Relaxed structures from a DFT study of an O vacancy in a stack of amorphous HfO2 between W(110) electrodes with 6.2 more O per nm²

They can include metastable forms and reference structures, such as a clean host or a free molecule. Learned potentials proposed many of the starting structures, and made any amorphous part.

A periodic cell (Hf52O117W80), relaxed in r2SCAN:
249
Lattice="10.3903 0 0 -0.9665 10.9352 0 -1.0394 0.0606 28.8357" pbc="T T T"
W 7.905 2.562 0.031
W 5.193 3.371 -0.001
W 7.716 5.367 0.004
W 7.159 10.816 0.021
W 0.139 2.028 0.051
W 2.556 4.046 0.057
W -0.083 4.804 0.338
W 0.884 8.525 2.144
W 3.287 10.58 2.133
W 1.597 0.314 2.184
W 9.345 0.989 2.236
W 6.669 1.672 2.227
W 4.022 2.357 2.166
W 6.463 4.396 2.221
W 3.798 5.087 2.22
W 8.838 6.504 2.236
W 6.209 7.14 2.169
W 3.559 7.851 2.169
W 8.614 9.189 2.172
W 5.965 9.872 2.151
W 1.383 3.016 2.253
W 9.093 3.707 2.291
W 1.148 5.813 2.273
W 5.457 0.671 4.418
W 4.995 6.149 4.434
W 7.411 8.191 4.443
W 4.737 8.885 4.408
W 2.08 9.56 4.437
W -0.574 10.236 4.447
W 2.802 1.341 4.45
W 0.148 2.026 4.502
W 7.884 2.711 4.482
W 5.22 3.406 4.453
W 2.57 4.084 4.455
W -0.101 4.762 4.479
W 7.638 5.448 4.472
W 2.341 6.832 4.453
W -0.339 7.506 4.459
W 7.161 10.915 4.457
W 3.558 7.86 6.647
W 0.867 8.56 6.649
W 5.959 9.861 6.647
W 6.679 1.691 6.655
W 3.999 2.379 6.666
W 1.356 3.058 6.737
W 6.439 4.403 6.701
W 3.803 5.094 6.688
W 1.09 5.788 6.661
W 6.202 7.148 6.677
W 8.6 9.183 6.715
W 3.282 10.573 6.688
W 1.598 0.31 6.767
W 9.352 0.988 6.751
W 9.099 3.751 6.785
W 8.85 6.458 6.769
W 2.273 6.86 8.618
W 5.51 0.684 8.716
W 7.923 2.679 8.914
W 5.314 3.294 8.935
W 2.573 4.155 8.861
W 5.01 6.107 8.869
W -0.229 7.413 8.9
W 4.807 8.75 8.918
W -0.495 10.124 8.912
W 7.126 10.902 8.85
W 3.025 1.451 9.037
W 0.343 2.08 9.034
W 7.579 5.437 9.049
W 7.374 8.119 8.96
W 2.109 9.654 8.983
W 0.028 4.7 9.206
O 3.299 5.844 10.135
O 5.378 10.372 10.188
O 7.916 9.648 10.276
O 0.602 0.593 10.41
O 3.575 3.158 10.354
O 8.232 4.042 10.437
O 8.279 1.329 10.52
O 5.709 4.744 10.486
O 3.368 8.723 10.519
O 7.846 6.854 10.56
O 3.099 0.189 10.822
O 0.315 3.252 10.772
O 0.058 6.321 10.775
Hf 1.706 7.622 11.389
Hf 6.749 2.882 11.572
O -0.047 8.644 11.801
Hf 3.843 10.446 11.82
Hf 4.019 4.894 11.868
Hf 6.944 10.611 11.904
Hf 0.481 10.596 12.026
O 6.197 1.004 12.1
Hf 9.008 7.204 12.193
Hf -0.112 2.409 12.537
O 5.392 9.253 12.516
O 9.821 0.205 12.568
O 2.512 6.229 12.591
O 2.292 9.234 12.735
O 1.717 1.535 12.935
O 8.245 2.578 12.901
O 5.415 3.618 12.927
O 7.856 8.843 12.901
O 2.909 3.864 13.235
O 5.087 6.13 13.196
O -0.01 6.499 13.556
O 4.182 0.391 13.74
O 7.758 6.428 13.695
O -0.065 4.025 13.77
Hf 6.117 7.839 13.769
O 0.253 9.906 14.15
O 7.7 0.16 14.242
Hf 1.61 5.224 14.172
Hf 3.186 2.108 14.276
Hf 8.685 10.196 14.545
O -0.418 1.461 14.612
Hf 5.412 4.768 14.748
Hf 2.19 9.775 14.737
Hf 8.04 2.191 14.919
O 7.303 4.099 14.939
Hf 9.088 5.508 14.953
O 4.496 8.7 14.967
O 7.119 8.866 15.289
O 1.901 3.242 15.537
O 3.445 5.497 15.473
O 4.601 3.015 15.586
O 2.306 0.748 15.69
O 5.798 6.621 15.831
O 2.138 7.995 15.791
O 0.582 5.593 15.916
Hf 5.533 10.283 15.851
O -1.082 7.626 15.989
O 6.668 1.392 16.206
Hf 0.548 1.862 16.382
O 9.214 3.014 16.398
O 3.482 10.452 16.425
O 8.783 10.849 16.503
Hf 3.904 7.314 16.579
O 8.225 5.577 16.866
Hf 7.495 7.556 16.94
Hf 2.806 4.266 17.225
Hf 0.635 7.376 17.168
O 0.619 9.499 17.384
Hf 5.453 2.441 17.5
O 6.225 9.326 17.456
Hf 2.944 0.059 17.648
O 4.886 4.479 17.727
O 2.544 6.244 17.692
O 0.834 3.391 17.814
O 3.456 2.092 17.973
Hf 9.215 4.257 18.085
O 7.303 3.289 18.203
O 1.036 0.93 18.32
Hf -1.171 10.156 18.407
O -0.04 5.863 18.482
O 4.136 8.362 18.515
O 5.839 0.627 18.629
O 6.66 6.888 18.764
O 8.48 0.102 19.097
O 1.279 7.809 19.163
O 2.496 4.279 19.294
Hf 6.201 4.914 19.355
Hf 5.801 9.767 19.422
O 2.3 10.646 19.557
Hf 7.689 1.923 19.742
Hf 1.425 2.568 19.712
O -0.81 2.706 19.736
O 5.605 2.811 19.784
O 8.177 5.206 19.766
Hf 1.307 5.798 19.994
Hf 8.267 7.342 20.129
Hf 2.838 8.483 20.079
O -0.887 9.403 20.304
Hf 4.67 1.091 20.39
O 4.22 9.864 20.835
O 3.054 2.192 20.929
O 6.725 8.589 20.853
O 6.829 0.631 20.988
O 2.884 6.595 21.003
O -0.307 6.726 21.046
O 0.852 4.043 21.168
O 5.802 5.232 21.224
O 0.773 1.276 21.463
O 7.721 2.954 21.608
O 1.804 9.144 21.764
Hf 0.088 10.137 21.897
Hf -0.64 2.97 22.122
O 4.79 1.093 22.476
O 7.769 6.898 22.463
Hf 6.982 4.885 22.837
O 4.118 8.072 22.77
Hf 6.856 1.355 22.948
Hf 2.436 2.211 22.916
Hf 6.124 8.13 22.908
Hf 3.445 10.005 22.865
O 9.132 4.739 23.012
Hf 3.339 6.128 23.008
Hf -0.557 6.687 23.022
O 2.56 0.137 23.226
O 8.881 1.304 23.178
O -0.842 8.911 23.172
O 5.69 10.136 23.322
O 3.021 4.15 23.421
O 1.43 6.688 23.491
O 5.421 6.129 23.58
O 6.284 3.2 23.691
O 0.603 2.553 23.759
O 3.029 2.031 24.947
O 3.639 10.127 24.888
O 6.207 8.17 24.985
O 0.804 0.121 25.1
O 6.771 1.164 25.106
Hf -0.759 1.39 25.067
O 7.264 5.278 25.142
O -0.832 7.005 25.067
O 3.354 6.329 25.191
O 1.106 8.945 25.182
O 7.827 10.423 25.198
Hf -0.959 9.152 25.291
Hf 1.836 10.937 25.384
O 8.72 3.13 25.482
O 0.963 4.924 25.547
Hf 2.823 3.998 25.601
Hf 5.778 10.122 25.631
O 4.832 4.314 25.731
Hf 1.443 6.988 25.71
Hf 6.532 3.14 25.755
Hf 5.485 6.316 25.806
Hf -1.184 5.061 26.197
O 0.086 6.631 27.281
O 4.789 7.636 27.347
O 2.844 0.178 27.385
O -0.043 1.02 27.388
O 2.493 2.996 27.435
O 7.311 4.107 27.384
O 2.146 8.249 27.447
O -0.621 9.119 27.375
O 4.608 10.417 27.408
O 5.284 2.312 27.46
O 7.031 9.671 27.46
O -0.267 3.792 27.653
W 1.749 1.327 28.733
W -1.223 7.503 28.743
W 6.504 8.022 28.721
W 3.766 8.816 28.711
W 1.111 9.525 28.735
W -1.621 10.333 28.729
W 4.475 0.632 28.751
W 4.148 6.069 28.812
W 1.488 6.742 28.822

A periodic cell (Hf52O117W80), relaxed in r2SCAN:
249
Lattice="10.3903 0 0 -0.9665 10.9352 0 -1.0394 0.0606 28.8357" pbc="T T T"
W 0.119 2.02 0.037
W 7.877 2.555 0.026
W 5.166 3.364 -0.001
W 7.683 5.371 0.009
W 7.141 10.817 0.016
W 2.531 4.039 0.057
W -0.117 4.799 0.311
W 0.855 8.524 2.129
W 5.94 9.872 2.148
W 3.26 10.58 2.128
W 1.571 0.312 2.175
W 9.322 0.985 2.224
W 6.642 1.67 2.224
W 3.994 2.352 2.162
W 1.354 3.012 2.24
W 6.432 4.394 2.215
W 3.768 5.083 2.216
W 8.81 6.502 2.226
W 6.18 7.139 2.165
W 3.531 7.85 2.165
W 8.592 9.186 2.161
W 9.065 3.703 2.276
W 1.114 5.808 2.255
W 5.423 0.666 4.412
W 2.767 1.337 4.444
W 5.184 3.401 4.448
W 2.534 4.08 4.445
W 4.958 6.146 4.422
W 2.302 6.829 4.439
W -0.374 7.502 4.447
W 7.376 8.19 4.432
W 4.702 8.884 4.4
W 2.045 9.557 4.428
W -0.607 10.231 4.433
W 7.128 10.912 4.447
W 0.115 2.021 4.49
W 7.85 2.707 4.469
W -0.136 4.756 4.462
W 7.602 5.443 4.458
W 1.039 5.781 6.643
W 3.51 7.86 6.63
W 0.824 8.558 6.639
W 5.923 9.863 6.639
W 9.318 0.979 6.726
W 6.642 1.686 6.652
W 3.966 2.372 6.662
W 1.32 3.053 6.732
W 6.4 4.402 6.688
W 3.756 5.089 6.674
W 8.811 6.454 6.75
W 6.158 7.146 6.655
W 8.565 9.179 6.702
W 3.248 10.569 6.686
W 1.566 0.304 6.762
W 9.058 3.746 6.762
W 2.209 6.854 8.596
W 5.483 0.68 8.725
W 2.527 4.152 8.845
W 4.938 6.121 8.831
W 7.113 10.913 8.843
W 7.916 2.663 8.888
W 5.268 3.297 8.936
W -0.282 7.395 8.892
W 7.323 8.113 8.918
W 4.753 8.754 8.898
W -0.537 10.124 8.91
W 3.014 1.445 9.035
W 0.295 2.044 9.009
W 7.491 5.41 9.038
W 2.065 9.645 8.984
W -0.065 4.679 9.191
O 3.238 5.881 10.137
O 5.352 10.35 10.195
O 7.891 9.62 10.252
O 0.583 0.596 10.433
O 3.54 3.184 10.364
O 8.25 4.047 10.399
O 5.718 4.844 10.366
O 7.826 6.865 10.496
O 3.327 8.695 10.512
O 8.258 1.323 10.563
O 0.318 3.233 10.711
O 3.073 0.126 10.805
O 0.009 6.286 10.764
Hf 1.686 7.563 11.382
Hf 6.75 2.782 11.527
Hf 3.98 4.871 11.823
O -0.065 8.589 11.816
Hf 3.807 10.374 11.85
Hf 6.884 10.495 11.882
Hf 0.471 10.541 12.024
O 6.192 0.939 12.141
Hf 8.959 7.163 12.155
Hf -0.165 2.306 12.423
O 9.763 0.117 12.535
O 2.366 6.113 12.584
O 5.348 9.178 12.55
O 5.461 3.661 12.767
O 2.261 9.135 12.755
O 1.657 1.519 12.889
O 8.228 2.636 12.915
O 7.808 8.768 12.939
O 4.968 6.139 13.139
O 3.063 3.884 13.375
O 7.652 6.257 13.516
O 4.044 0.338 13.627
O 0.051 3.951 13.608
O -0.166 6.442 13.629
Hf 6.098 7.735 13.846
Hf 1.571 5.178 14.248
O 0.198 9.836 14.168
O 7.628 0.088 14.255
Hf 3.099 2.019 14.29
Hf 8.63 10.167 14.506
O -0.475 1.388 14.567
Hf 5.234 4.683 14.654
Hf 8.931 5.197 14.674
Hf 2.15 9.71 14.777
Hf 7.976 2.112 14.885
O 7.109 3.976 14.924
O 4.481 8.668 15.03
O 4.613 2.826 15.45
O 7.223 8.736 15.423
O 1.852 3.227 15.531
O 3.36 5.447 15.533
O 2.249 0.677 15.72
O 5.747 6.528 15.656
O 2.077 7.943 15.815
Hf 5.486 10.263 15.859
O 9.26 3.201 16.042
O 0.393 5.548 16.002
O 3.509 10.694 16.202
O 6.811 1.355 16.391
Hf 0.554 1.748 16.359
O 8.272 5.857 16.47
O 8.761 10.837 16.453
Hf 3.968 7.235 16.653
Hf 2.702 4.201 17.263
Hf 7.21 7.539 17.282
Hf 5.279 2.283 17.404
Hf 0.849 7.438 17.472
O -1.191 8.089 17.535
O 5.927 9.31 17.527
O 0.784 9.5 17.53
O 4.817 4.283 17.604
Hf -0.95 4.56 17.582
O 0.714 3.263 17.782
O 2.584 6.203 17.783
Hf 2.235 10.827 17.843
O 3.3 2.102 17.885
O 5.382 6.791 18.228
O 3.335 8.832 18.221
O 0.991 0.841 18.267
Hf -1.178 10.042 18.263
O 5.327 0.491 18.54
O 7.783 3.819 18.494
O 0.073 5.808 18.636
O 8.511 0.42 18.937
Hf 6.114 5.038 19.14
O 7.71 6.388 19.091
O 2.336 4.154 19.294
O 5.815 2.793 19.455
O 1.337 7.721 19.473
Hf 6.071 10.038 19.468
Hf 1.602 2.254 19.696
Hf 7.975 2.229 19.791
O 2.925 0.296 19.86
O -0.483 2.663 20.126
Hf 3.086 8.274 20.147
Hf 1.33 5.662 20.209
O -0.826 9.491 20.285
Hf 4.74 1.235 20.415
Hf 8.333 7.764 20.389
O 4.22 9.969 20.707
O 6.92 0.825 20.872
O 3.283 2.512 21.033
O 3.097 6.375 20.991
O 6.614 8.729 20.985
O 6.09 5.18 21.076
O -0.376 6.685 21.073
O 1.043 1.33 21.606
O 1.058 4.218 21.613
O 7.862 3.109 21.667
O 1.986 9.106 21.666
Hf 0.337 10.185 21.807
Hf -0.456 3.048 22.252
O 4.916 1.132 22.491
O 7.823 7.005 22.47
O 4.178 8.074 22.626
Hf 7.072 4.908 22.831
Hf 3.573 10.04 22.803
Hf 6.972 1.402 22.948
Hf 2.572 2.258 22.942
Hf -0.448 6.712 23.047
Hf 6.153 8.135 22.968
Hf 3.406 6.108 23.051
O -0.652 8.961 23.091
O 2.713 0.112 23.213
O 8.982 1.35 23.196
O -1.218 4.81 23.15
O 5.766 10.175 23.289
O 3.134 4.169 23.531
O 5.476 6.127 23.53
O 1.519 6.741 23.491
O 6.354 3.234 23.683
O 0.731 2.559 23.901
O 3.741 10.095 24.854
O 3.169 2.02 24.976
O 6.183 8.19 25.029
O 0.918 0.141 25.103
O 6.812 1.19 25.085
Hf -0.655 1.407 25.109
O -0.791 7.063 25.058
O 7.305 5.312 25.18
O 3.426 6.38 25.214
O 1.199 8.955 25.187
Hf -0.86 9.197 25.234
O 7.901 10.43 25.183
Hf 1.958 10.931 25.374
O 8.759 3.14 25.486
O 1.019 4.96 25.538
Hf 2.874 3.988 25.643
Hf 5.823 10.159 25.638
O 4.882 4.333 25.743
Hf 1.514 7.015 25.737
Hf 6.575 3.158 25.755
Hf 5.525 6.323 25.86
Hf -1.117 5.076 26.142
O 0.101 6.633 27.266
O -0.633 9.117 27.344
O 2.839 0.173 27.383
O -0.061 1.028 27.356
O 2.465 2.972 27.441
O 7.306 4.105 27.411
O 4.775 7.642 27.373
O 4.601 10.427 27.394
O 5.266 2.312 27.457
O 2.143 8.263 27.462
O 7.027 9.685 27.455
O -0.265 3.807 27.637
W 4.462 0.635 28.744
W 1.728 1.319 28.721
W -1.238 7.497 28.718
W 6.482 8.027 28.723
W 3.754 8.823 28.722
W 1.085 9.53 28.728
W -1.635 10.327 28.708
W 4.118 6.064 28.802
W 1.469 6.742 28.823

A periodic cell (Hf52O117W80), relaxed in HSE06:
249
Lattice="10.3903 0 0 -0.9665 10.9352 0 -1.0394 0.0606 28.8357" pbc="T T T"
W 7.859 2.588 0.034
W 5.146 3.381 0.026
W 7.682 5.387 0.005
W 2.49 6.716 0.009
W 7.115 10.833 0.041
W 0.113 2.054 0.074
W 2.514 4.071 0.083
W -0.112 4.835 0.363
W 3.253 10.606 2.147
W 1.566 0.337 2.201
W 9.314 1.016 2.24
W 6.639 1.696 2.24
W 3.989 2.379 2.181
W 6.431 4.417 2.224
W 3.76 5.107 2.234
W 8.803 6.529 2.239
W 6.177 7.156 2.178
W 3.526 7.873 2.179
W 0.853 8.548 2.158
W 8.581 9.214 2.189
W 5.935 9.894 2.162
W 1.35 3.036 2.263
W 9.058 3.73 2.293
W 1.113 5.834 2.289
W 5.424 0.695 4.42
W 4.962 6.173 4.429
W 7.382 8.213 4.439
W 4.703 8.91 4.41
W 2.049 9.582 4.449
W -0.603 10.256 4.447
W 2.77 1.36 4.461
W 0.116 2.045 4.501
W 7.851 2.73 4.475
W 5.186 3.427 4.458
W 2.539 4.103 4.458
W -0.136 4.782 4.472
W 7.603 5.467 4.463
W 2.309 6.853 4.462
W -0.371 7.527 4.462
W 7.131 10.936 4.46
W 3.518 7.88 6.641
W 5.927 9.886 6.626
W 9.328 0.997 6.731
W 6.647 1.712 6.653
W 3.972 2.397 6.675
W 1.327 3.075 6.739
W 6.411 4.427 6.683
W 3.77 5.107 6.682
W 1.048 5.803 6.656
W 6.17 7.173 6.657
W 0.831 8.579 6.658
W 8.576 9.196 6.71
W 3.259 10.59 6.697
W 1.57 0.322 6.773
W 9.067 3.766 6.757
W 8.83 6.476 6.758
W 2.223 6.868 8.591
W 5.504 0.709 8.714
W 2.566 4.175 8.838
W 4.975 6.145 8.821
W 7.111 10.929 8.837
W 7.937 2.702 8.87
W 5.305 3.329 8.943
W -0.278 7.398 8.913
W 7.348 8.151 8.904
W 4.788 8.795 8.896
W -0.516 10.143 8.917
W 3.031 1.475 9.034
W 0.324 2.075 9.034
W 7.526 5.443 9.026
W 2.1 9.67 8.996
W -0.05 4.667 9.217
O 3.271 5.878 10.109
O 7.948 9.663 10.212
O 5.405 10.385 10.162
O 3.604 3.209 10.34
O 0.647 0.612 10.403
O 8.315 4.089 10.369
O 5.782 4.898 10.352
O 8.007 6.918 10.427
O 8.313 1.323 10.477
O 3.398 8.723 10.492
O 0.336 3.231 10.749
O 3.136 0.162 10.79
O 0.113 6.26 10.752
Hf 1.77 7.575 11.365
Hf 6.841 2.784 11.524
Hf 4.081 4.886 11.798
O 0.021 8.571 11.819
Hf 3.889 10.416 11.803
Hf 6.997 10.555 11.895
Hf 0.527 10.537 11.984
O 6.273 0.955 12.119
Hf 9.078 7.146 12.173
O 9.879 0.142 12.535
Hf -0.038 2.351 12.512
O 5.446 9.219 12.483
O 2.561 6.168 12.566
O 2.352 9.192 12.704
O 5.547 3.662 12.779
O 1.787 1.493 12.892
O 8.328 2.526 12.861
O 7.903 8.786 12.863
O 5.138 6.122 13.145
O 3.071 3.839 13.243
O 0.043 6.438 13.547
O 4.224 0.343 13.706
O 0.033 3.967 13.738
O 7.823 6.377 13.661
Hf 6.181 7.796 13.749
O 0.314 9.864 14.115
O 7.776 0.093 14.205
Hf 1.694 5.16 14.156
Hf 3.226 2.055 14.262
Hf 8.75 10.161 14.535
O -0.36 1.411 14.564
Hf 5.459 4.72 14.661
Hf 2.248 9.735 14.711
Hf 8.091 2.135 14.876
O 7.353 4.042 14.875
Hf 9.155 5.457 14.927
O 4.547 8.666 14.924
O 7.196 8.812 15.287
O 4.737 2.913 15.454
O 1.985 3.198 15.519
O 3.514 5.458 15.46
O 2.351 0.688 15.667
O 5.852 6.569 15.763
O 2.209 7.978 15.796
Hf 5.59 10.214 15.818
O 0.677 5.537 15.896
O -1.023 7.542 16.026
O 6.74 1.301 16.165
O 9.266 2.958 16.332
Hf 0.599 1.792 16.353
O 3.537 10.439 16.405
O -1.532 10.837 16.478
Hf 3.982 7.29 16.561
O 8.266 5.499 16.816
Hf 7.531 7.471 16.947
Hf 2.769 4.276 17.24
Hf 0.706 7.321 17.175
Hf 5.457 2.338 17.388
O 6.159 9.19 17.425
O 0.652 9.435 17.404
Hf 1.997 10.943 17.642
O 4.867 4.353 17.674
O 2.642 6.263 17.664
O 0.878 3.313 17.771
O 3.492 2.045 17.934
Hf 9.265 4.174 18.017
O 7.278 3.168 18.132
O 1.084 0.894 18.285
O 0.067 5.738 18.426
Hf -1.149 10.107 18.439
O 4.111 8.409 18.606
O 5.86 0.635 18.654
O 6.553 6.714 18.655
O 7.479 10.952 19.041
Hf 6.21 4.744 19.238
O 1.263 7.743 19.202
O 2.425 4.296 19.303
Hf 5.756 9.704 19.405
O 2.329 10.641 19.547
O -0.787 2.627 19.637
O 8.209 5.032 19.591
Hf 7.717 1.856 19.723
Hf 1.398 2.55 19.716
O 5.635 2.828 19.887
Hf 1.216 5.798 20.063
Hf 2.78 8.519 20.133
Hf 7.902 6.961 20.328
O -0.658 9.805 20.322
Hf 4.676 1.093 20.396
O 3.038 2.185 20.937
O 6.559 8.495 20.874
O 4.196 9.889 20.881
O 6.869 0.599 21.002
O -0.496 6.713 21.029
O 6.275 5.524 21.093
O 2.817 6.6 21.071
O 0.792 4.047 21.19
O 0.774 1.417 21.587
O 7.784 2.905 21.615
O 1.788 9.22 21.829
Hf 0.091 10.26 22.026
Hf -0.638 2.994 22.224
O 4.827 1.13 22.473
O 7.746 6.994 22.591
O 4.043 8.12 22.849
Hf 6.883 1.366 22.936
Hf 2.399 2.297 22.944
Hf 6.043 8.159 22.949
Hf 3.435 10.072 22.895
Hf 7.001 4.939 22.956
Hf -0.588 6.801 23.042
O 9.098 4.816 23.055
Hf 3.262 6.199 23.073
O 8.899 1.302 23.25
O -0.859 8.947 23.217
O 2.59 0.238 23.265
O 5.673 10.156 23.364
O 2.971 4.216 23.455
O 5.364 6.136 23.528
O 1.373 6.761 23.545
O 6.293 3.22 23.678
O 0.579 2.63 23.862
O 3.612 10.213 24.923
O 2.99 2.097 24.983
O 6.102 8.185 25.034
O 0.772 0.157 25.079
O 6.77 1.194 25.117
Hf -0.802 1.42 25.149
O -0.864 7.048 25.099
O 7.218 5.322 25.153
O 3.315 6.362 25.242
O 1.085 9.001 25.233
Hf -0.976 9.191 25.336
O 7.802 10.437 25.262
Hf 2.774 0.067 25.411
O 8.677 3.183 25.491
O 0.926 4.981 25.592
Hf 2.784 4.047 25.659
O 4.804 4.332 25.719
Hf 5.746 10.158 25.662
Hf 6.496 3.154 25.762
Hf 1.404 7.035 25.762
Hf 5.433 6.333 25.868
Hf -1.211 5.099 26.229
O 0.046 6.687 27.313
O 2.812 0.202 27.421
O -0.056 1.037 27.42
O 7.239 4.12 27.389
O 4.744 7.657 27.4
O -0.642 9.156 27.424
O 4.572 10.429 27.441
O 5.227 2.321 27.493
O 2.452 3.016 27.474
O 2.113 8.283 27.49
O 7.001 9.689 27.504
O -0.313 3.821 27.674
W 1.718 1.362 28.749
W 6.459 8.043 28.741
W 3.729 8.84 28.738
W 4.441 0.656 28.764
W 4.105 6.096 28.827
W -1.255 7.531 28.773
W 1.086 9.563 28.757
W -1.662 10.363 28.756

A periodic cell (Hf52O117W80), relaxed in HSE06:
249
Lattice="10.3903 0 0 -0.9665 10.9352 0 -1.0394 0.0606 28.8357" pbc="T T T"
W 7.86 2.587 0.035
W 5.148 3.382 0.026
W 7.684 5.387 0.01
W 2.492 6.717 0.01
W 7.116 10.833 0.043
W 0.114 2.054 0.075
W 2.516 4.071 0.084
W -0.111 4.835 0.363
W 3.255 10.606 2.149
W 1.567 0.337 2.202
W 9.316 1.015 2.241
W 6.641 1.696 2.242
W 3.99 2.378 2.183
W 6.432 4.416 2.228
W 3.761 5.107 2.236
W 8.804 6.529 2.242
W 6.178 7.156 2.181
W 3.527 7.873 2.181
W 0.854 8.548 2.159
W 8.582 9.213 2.191
W 5.937 9.893 2.164
W 1.352 3.035 2.264
W 9.06 3.728 2.295
W 1.114 5.833 2.289
W 5.425 0.693 4.425
W 4.962 6.172 4.432
W 7.382 8.212 4.444
W 4.705 8.909 4.413
W 2.771 1.359 4.464
W 0.116 2.043 4.505
W 7.852 2.728 4.479
W 5.188 3.425 4.461
W 2.539 4.101 4.46
W -0.136 4.78 4.474
W 7.604 5.465 4.467
W 2.309 6.852 4.463
W -0.371 7.527 4.466
W 2.048 9.582 4.452
W -0.603 10.255 4.451
W 7.132 10.934 4.465
W 3.518 7.881 6.641
W 5.93 9.883 6.634
W 9.329 0.995 6.738
W 6.648 1.706 6.659
W 3.973 2.392 6.679
W 1.326 3.073 6.741
W 6.41 4.422 6.686
W 3.769 5.103 6.684
W 1.047 5.801 6.653
W 6.17 7.169 6.661
W 0.832 8.581 6.66
W 8.575 9.196 6.719
W 3.26 10.588 6.702
W 1.57 0.32 6.777
W 9.066 3.762 6.764
W 8.828 6.474 6.76
W 2.223 6.864 8.589
W 5.506 0.703 8.723
W 2.558 4.172 8.836
W 4.968 6.141 8.821
W 7.935 2.696 8.878
W 5.301 3.32 8.943
W -0.27 7.399 8.907
W 7.345 8.141 8.916
W 4.784 8.789 8.899
W -0.515 10.152 8.937
W 7.114 10.922 8.853
W 3.019 1.466 9.033
W 0.327 2.063 9.046
W 7.517 5.436 9.035
W 2.094 9.674 9.013
W -0.053 4.67 9.215
O 3.266 5.876 10.109
O 7.948 9.647 10.224
O 5.409 10.372 10.171
O 3.591 3.201 10.335
O 5.768 4.896 10.344
O 8.3 4.077 10.379
O 0.621 0.619 10.451
O 8.319 1.314 10.498
O 7.95 6.893 10.453
O 3.392 8.712 10.493
O 0.335 3.232 10.743
O 0.085 6.261 10.738
O 3.127 0.153 10.797
Hf 1.751 7.559 11.359
Hf 6.831 2.756 11.526
Hf 4.059 4.867 11.792
Hf 3.881 10.407 11.802
O 0.01 8.523 11.877
Hf 6.992 10.51 11.92
Hf 0.524 10.491 11.996
O 6.28 0.929 12.139
Hf 9.037 7.109 12.184
Hf -0.049 2.266 12.463
O 5.428 9.196 12.495
O 9.875 0.073 12.564
O 2.506 6.137 12.563
O 2.348 9.179 12.706
O 5.537 3.651 12.763
O 1.782 1.464 12.892
O 8.324 2.511 12.868
O 7.878 8.731 12.879
O 5.088 6.106 13.139
O 3.081 3.83 13.26
O -0.044 6.341 13.542
O 4.219 0.337 13.708
O 0.06 3.887 13.701
O 7.777 6.309 13.677
Hf 6.149 7.757 13.76
O 0.325 9.843 14.145
O 7.783 0.055 14.209
Hf 1.665 5.136 14.166
Hf 3.208 2.042 14.262
O -0.36 1.37 14.563
Hf 8.762 10.1 14.594
Hf 5.412 4.702 14.653
Hf 2.262 9.72 14.721
Hf 9.105 5.23 14.835
Hf 8.091 2.075 14.859
O 7.288 3.966 14.871
O 4.507 8.653 14.931
O 7.143 8.793 15.279
O 4.705 2.9 15.469
O 1.968 3.22 15.516
O 3.482 5.445 15.464
O 2.334 0.709 15.678
O 5.823 6.553 15.753
O 2.196 7.971 15.817
Hf 5.565 10.204 15.808
O 0.569 5.589 15.858
O 6.737 1.287 16.16
O 9.299 3.078 16.207
O -1.033 7.946 16.249
Hf 0.594 1.802 16.344
O 3.524 10.455 16.395
O 8.829 10.888 16.502
Hf 3.973 7.271 16.581
O 8.333 5.586 16.721
Hf 7.52 7.505 16.956
Hf 2.804 4.244 17.245
Hf 0.701 7.349 17.179
Hf 5.478 2.343 17.39
O 6.17 9.226 17.425
O 0.7 9.473 17.464
Hf 2.975 0.046 17.654
O 4.889 4.36 17.658
O 2.643 6.232 17.672
O 0.865 3.329 17.759
O 3.495 2.085 17.932
Hf 9.283 4.217 17.968
O 7.312 3.183 18.096
O 1.08 0.915 18.285
O 0.068 5.765 18.424
Hf -1.14 10.076 18.415
O 5.855 0.637 18.641
O 6.512 6.708 18.635
O 4.109 8.415 18.583
O 8.467 0.045 19.044
Hf 6.22 4.76 19.231
O 1.272 7.75 19.197
O 2.425 4.29 19.303
Hf 5.791 9.726 19.407
O 8.214 5.07 19.536
O -0.778 2.669 19.614
O 2.343 10.667 19.559
Hf 7.743 1.88 19.71
Hf 1.391 2.554 19.712
O 5.656 2.83 19.85
Hf 1.233 5.805 20.053
Hf 2.794 8.538 20.117
Hf 7.906 6.993 20.3
O -0.637 9.838 20.306
Hf 4.692 1.105 20.397
O 3.048 2.196 20.934
O 6.551 8.497 20.881
O 4.214 9.898 20.878
O 6.882 0.62 20.99
O -0.494 6.725 21.018
O 6.288 5.521 21.09
O 2.829 6.614 21.064
O 0.802 4.066 21.198
O 0.778 1.436 21.583
O 7.801 2.923 21.607
O 1.8 9.231 21.822
Hf 0.106 10.276 22.014
Hf -0.625 3.016 22.232
O 4.84 1.143 22.472
O 7.752 7.01 22.6
Hf 6.895 1.379 22.93
Hf 2.41 2.31 22.937
Hf 7.011 4.956 22.948
O 4.048 8.131 22.858
Hf 3.444 10.082 22.89
Hf -0.583 6.819 23.028
Hf 6.05 8.168 22.951
O 9.108 4.833 23.062
Hf 3.266 6.212 23.067
O 8.909 1.317 23.249
O -0.846 8.965 23.21
O 2.598 0.251 23.261
O 5.685 10.168 23.361
O 2.98 4.228 23.455
O 5.37 6.144 23.528
O 1.379 6.771 23.542
O 6.311 3.233 23.674
O 0.591 2.64 23.866
O 3.622 10.227 24.919
O 3.003 2.107 24.979
O 6.103 8.195 25.039
O 0.783 0.17 25.083
O 6.779 1.206 25.114
Hf -0.793 1.429 25.147
O -0.85 7.062 25.094
O 7.226 5.332 25.16
O 3.32 6.369 25.242
O 1.097 9.012 25.232
Hf -0.963 9.202 25.329
O 7.811 10.446 25.261
Hf 2.786 0.08 25.408
O 8.686 3.192 25.491
O 0.933 4.989 25.591
Hf 2.792 4.055 25.655
O 4.811 4.339 25.72
Hf 5.753 10.17 25.659
Hf 6.506 3.166 25.758
Hf 1.409 7.044 25.756
Hf 5.438 6.341 25.864
Hf -1.197 5.109 26.223
O 0.052 6.689 27.311
O 2.815 0.204 27.42
O -0.052 1.038 27.425
O 7.24 4.121 27.395
O 4.746 7.655 27.406
O -0.64 9.157 27.423
O 4.576 10.43 27.441
O 5.23 2.321 27.495
O 2.456 3.021 27.473
O 2.116 8.284 27.491
O 7.005 9.693 27.505
O -0.309 3.825 27.674
W 1.721 1.363 28.749
W 6.462 8.045 28.744
W 3.731 8.841 28.74
W 4.442 0.656 28.764
W 4.106 6.096 28.831
W -1.251 7.531 28.771
W 1.088 9.564 28.757
W -1.661 10.362 28.756
